Crystal record: Cu2OBr2 (Pmmm)

Cu2OBr2 was built from Cu2SBr2 (Pmmm; itself a randomly generated crystal) by replacing S by O.

Method
VASP relaxed the cell in rev-vdW-DF2, with PBE PAW potentials (O, Cu, Br), a 520 eV cutoff, Gaussian smearing of 0.1 eV. That geometry also served for r2SCAN+D4 (VASP).

Computing times, on virtual CPUs of a shared Intel Xeon server
Method | k-points | One run
rev-vdW-DF2 (VASP) | 11×11×5 | 4.6 min on 2 CPUs
r2SCAN+D4 (VASP) | 11×11×5 | 20 min on 6 CPUs
One run is the wall time to compute the 5-atom cell from scratch, at fixed geometry with those k-points, plus any analysis of its bands, orbitals and charges, which differs between methods.

A machine-learned potential finds that this structure, once disturbed, distorts and gains at least 21 meV per atom. rev-vdW-DF2 often misses the gap of magnetic compounds like this one. The formation energy's elemental references include the Br2 molecule. The density of states is a broadened average over interpolated bands, and can be 20% or more from the value at the Fermi level itself. The spins were started parallel, and another order may lie lower.

Structure
{"space_group": "Pmmm (No. 47)", "abc_angstrom": [3.103, 3.795, 9.182], "angles": [90, 90, 90], "sites": [["O", "1h", 0.5, 0.5, 0.5], ["Cu", "2r", 0, 0.5, 0.3668], ["Br", "2q", 0, 0, 0.2026]]}

Properties
Property | rev-vdW-DF2 | r2SCAN+D4
Formation energy (eV/atom) | −0.360 | n/a
Spin moment per atom (μB) | 0.21 | 0.25
Volume per atom (Å³) | 21.63 | n/a
Density of states at E_F (states/eV per atom) | 1.15 | 0.86

It has no band gap in rev-vdW-DF2, and the states at the Fermi level are mainly Cu d and Br p.